Relaxed structures from a DFT study of Ti at the Σ13 (431)[-111] symmetric tilt grain boundary in fcc Cu

They can include metastable forms and reference structures, such as a clean host or a free molecule. Learned potentials proposed many of the starting structures, and made any amorphous part.

A bicrystal and its third vector (Cu203Ti), relaxed in r2SCAN:
204
Lattice="8.2576 5.2632 -0.0008 -2.0644 10.5264 -0.0004 -0.0017 -0.0012 24.4429" pbc="T T T"
Cu -0.002 1.454 0
Cu 4.104 2.833 0
Cu 1.8 4.194 0.001
Cu 4.058 5.261 -0.001
Cu 2.063 6.713 0
Cu -0.027 8.095 0.001
Cu 6.169 8.096 0
Cu 3.865 9.457 0.001
Cu -0.076 10.525 -0.001
Cu 6.118 10.526 -0.001
Cu 4.122 11.98 -0.001
Cu 5.929 14.721 0.001
Cu 0.02 5.762 1.168
Cu 6.217 5.762 1.168
Cu 2.083 11.026 1.167
Cu 2.094 2.027 1.323
Cu 4.158 7.289 1.322
Cu 6.22 12.552 1.322
Cu -0.043 3.345 1.596
Cu 2.022 8.609 1.59
Cu 4.086 13.873 1.592
Cu 4.135 4.704 2.218
Cu 0.005 9.965 2.217
Cu 6.2 9.965 2.216
Cu 0.055 0.902 2.397
Cu 2.117 6.165 2.398
Cu 4.182 11.424 2.394
Cu 0.013 7.598 2.755
Cu 6.207 7.598 2.756
Cu 2.079 12.862 2.756
Cu 2.032 3.758 3.072
Cu 4.098 9.019 3.073
Cu 6.161 14.283 3.07
Cu 0.019 5.148 3.519
Cu 6.213 5.149 3.517
Cu 2.082 10.41 3.517
Cu 2.086 1.339 3.81
Cu 4.149 6.601 3.812
Cu 6.212 11.864 3.81
Cu 0.001 2.73 4.143
Cu 2.066 7.995 4.141
Cu 4.13 13.256 4.137
Cu 4.115 4.132 4.569
Cu -0.012 9.4 4.569
Cu 6.181 9.399 4.57
Cu 0.015 0.307 4.869
Cu 2.075 5.57 4.871
Cu 4.14 10.832 4.867
Cu 0.01 6.987 5.217
Cu 6.205 6.986 5.219
Cu 2.077 12.247 5.221
Cu 2.052 3.136 5.574
Cu 4.118 8.403 5.576
Cu 6.183 13.665 5.568
Cu -0.006 4.544 5.943
Cu 6.188 4.541 5.935
Cu 2.063 9.808 5.943
Cu 4.129 5.978 6.267
Cu 0.005 11.245 6.27
Cu 6.192 11.243 6.269
Cu 0.009 2.128 6.636
Cu 2.07 7.39 6.634
Cu 4.135 12.649 6.633
Cu 4.112 3.533 6.99
Cu -0.01 8.807 6.986
Cu 6.176 8.803 6.993
Cu 2.047 4.952 7.34
Cu 4.117 10.224 7.347
Cu 6.18 15.487 7.337
Cu 0.005 6.387 7.641
Cu 6.202 6.388 7.637
Cu 2.077 11.65 7.653
Cu 6.191 13.065 8.043
Cu 2.059 2.527 8.07
Cu 4.122 7.796 8.063
Cu -0.026 3.924 8.406
Cu 2.054 9.201 8.403
Cu 4.1 14.454 8.387
Cu 4.106 5.37 8.691
Cu -0.016 10.641 8.7
Cu 6.171 10.643 8.696
Cu 0.028 1.503 9.14
Cu 2.091 6.765 9.123
Cu 4.164 12.039 9.156
Cu -0.007 8.198 9.426
Cu 6.175 8.19 9.446
Cu 4.101 2.928 9.455
Cu 1.998 4.354 9.818
Cu 4.075 9.623 9.838
Cu 6.12 14.886 9.8
Cu -0.002 5.831 10.003
Cu 6.179 5.831 9.993
Cu 2.069 11.094 10.023
Cu 2.1 1.903 10.633
Cu 4.158 7.167 10.588
Cu 6.237 12.453 10.564
Cu -0.032 3.224 10.894
Cu 2.007 8.479 10.881
Cu 4.069 13.81 10.869
Cu -0.081 10.006 11.045
Cu 6.181 10.015 11.047
Cu 4.082 4.766 11.051
Cu 0.237 1.053 12.218
Cu 2.034 3.819 12.221
Cu 0.054 5.264 12.223
Cu 6.228 5.284 12.222
Cu 2.322 6.333 12.219
Cu -0.003 7.69 12.221
Cu 6.207 7.696 12.22
Cu 4.088 9 12.221
Cu 2.03 10.477 12.222
Ti 4.333 11.581 12.219
Cu 2.048 12.962 12.221
Cu 6.144 14.297 12.221
Cu 4.08 4.766 13.391
Cu -0.082 10.006 13.398
Cu 6.179 10.015 13.395
Cu -0.033 3.223 13.549
Cu 2.005 8.478 13.561
Cu 4.068 13.809 13.572
Cu 2.097 1.902 13.808
Cu 4.156 7.166 13.854
Cu 6.235 12.452 13.878
Cu -0.004 5.83 14.442
Cu 2.066 11.094 14.419
Cu 6.176 5.83 14.451
Cu 1.996 4.354 14.624
Cu 4.073 9.623 14.603
Cu 6.118 14.886 14.642
Cu 4.098 2.928 14.987
Cu -0.009 8.198 15.017
Cu 6.173 8.19 14.995
Cu 0.025 1.503 15.304
Cu 2.088 6.765 15.321
Cu 4.162 12.039 15.285
Cu -0.019 10.641 15.741
Cu 6.168 10.643 15.746
Cu 4.103 5.369 15.751
Cu -0.029 3.923 16.038
Cu 2.051 9.2 16.041
Cu 6.162 3.926 16.055
Cu 2.057 2.526 16.372
Cu 4.119 7.795 16.379
Cu 6.188 13.064 16.399
Cu 0.002 6.386 16.803
Cu 6.199 6.387 16.805
Cu 2.075 11.65 16.788
Cu 2.044 4.951 17.102
Cu 4.115 10.223 17.095
Cu 6.177 15.487 17.105
Cu 6.174 8.802 17.449
Cu 4.109 3.532 17.452
Cu -0.012 8.806 17.457
Cu 0.006 2.127 17.808
Cu 2.068 7.39 17.81
Cu 4.133 12.649 17.809
Cu 4.126 5.978 18.174
Cu 0.002 11.244 18.171
Cu 6.189 11.243 18.173
Cu -0.009 4.543 18.501
Cu 6.185 4.541 18.507
Cu 2.06 9.807 18.501
Cu 2.049 3.136 18.868
Cu 4.115 8.402 18.866
Cu 6.18 13.665 18.874
Cu 0.007 6.987 19.226
Cu 6.202 6.986 19.223
Cu 2.074 12.246 19.22
Cu 0.012 0.306 19.575
Cu 2.072 5.569 19.573
Cu 4.137 10.831 19.574
Cu 4.112 4.131 19.872
Cu -0.015 9.4 19.874
Cu 6.178 9.399 19.871
Cu -0.002 2.73 20.301
Cu 2.063 7.995 20.303
Cu 4.127 13.256 20.304
Cu 2.084 1.338 20.632
Cu 4.146 6.6 20.629
Cu 6.209 11.863 20.632
Cu 0.016 5.148 20.924
Cu 6.211 5.149 20.924
Cu 2.079 10.41 20.926
Cu 2.029 3.757 21.37
Cu 4.095 9.018 21.369
Cu 6.158 14.283 21.372
Cu 0.01 7.597 21.689
Cu 6.204 7.598 21.686
Cu 2.076 12.861 21.686
Cu 0.052 0.901 22.046
Cu 2.114 6.164 22.045
Cu 4.179 11.423 22.047
Cu 4.132 4.703 22.223
Cu 0.002 9.964 22.226
Cu 6.198 9.965 22.225
Cu -0.046 3.344 22.848
Cu 2.018 8.607 22.854
Cu 4.083 13.872 22.85
Cu 2.091 2.025 23.119
Cu 4.155 7.288 23.12
Cu 6.217 12.551 23.12
Cu 0.018 5.761 23.275
Cu 6.214 5.761 23.274
Cu 2.08 11.025 23.274

A bicrystal and its third vector (Cu67Ti), relaxed in r2SCAN:
68
Lattice="6.1932 0 0.0003 2.0644 5.2632 0.0002 0.001 0.0008 24.4867" pbc="T T T"
Cu 1.987 0.008 0
Cu 6.189 1.46 0
Cu 4.105 2.842 0.002
Cu 1.802 4.199 0.002
Cu 4.149 0.504 1.167
Cu 2.094 2.033 1.325
Cu 6.153 3.351 1.594
Cu 4.137 4.705 2.216
Cu 6.248 0.902 2.396
Cu 4.145 2.337 2.757
Cu 2.036 3.761 3.072
Cu 6.216 5.153 3.519
Cu 2.088 1.34 3.814
Cu 6.198 2.732 4.138
Cu 4.121 4.136 4.569
Cu 6.212 0.31 4.872
Cu 4.147 1.723 5.223
Cu 2.059 3.141 5.57
Cu 6.196 4.544 5.939
Cu 2.073 0.717 6.272
Cu 6.208 2.128 6.636
Cu 4.123 3.541 6.989
Cu 2.061 4.963 7.347
Cu 4.146 1.122 7.652
Cu 2.071 2.535 8.049
Cu 6.186 3.938 8.393
Cu 2.059 0.11 8.706
Cu 6.242 1.508 9.156
Cu 4.128 2.934 9.425
Cu 1.999 4.352 9.828
Cu 4.145 0.579 10.028
Cu 2.114 1.906 10.571
Cu 6.133 3.266 10.87
Cu 4.052 4.735 11.06
Ti 6.389 1.057 12.247
Cu 4.11 2.448 12.247
Cu 1.973 3.723 12.244
Cu 6.128 5.253 12.243
Cu 4.055 4.738 13.428
Cu 6.134 3.269 13.619
Cu 2.116 1.909 13.919
Cu 4.149 0.583 14.456
Cu 2.001 4.356 14.66
Cu 4.13 2.938 15.063
Cu 6.244 1.512 15.334
Cu 2.061 0.113 15.782
Cu 6.189 3.942 16.094
Cu 2.073 2.54 16.44
Cu 4.148 1.125 16.835
Cu 2.064 4.967 17.141
Cu 4.125 3.545 17.499
Cu 6.21 2.132 17.852
Cu 2.076 0.72 18.215
Cu 6.199 4.548 18.548
Cu 2.061 3.145 18.918
Cu 4.15 1.727 19.265
Cu 6.214 0.313 19.616
Cu 4.124 4.139 19.918
Cu 6.201 2.736 20.35
Cu 2.091 1.344 20.673
Cu 6.219 5.156 20.969
Cu 2.038 3.764 21.417
Cu 4.147 2.341 21.731
Cu 6.251 0.906 22.091
Cu 4.14 4.71 22.27
Cu 6.155 3.354 22.895
Cu 2.097 2.036 23.164
Cu 4.152 0.507 23.32
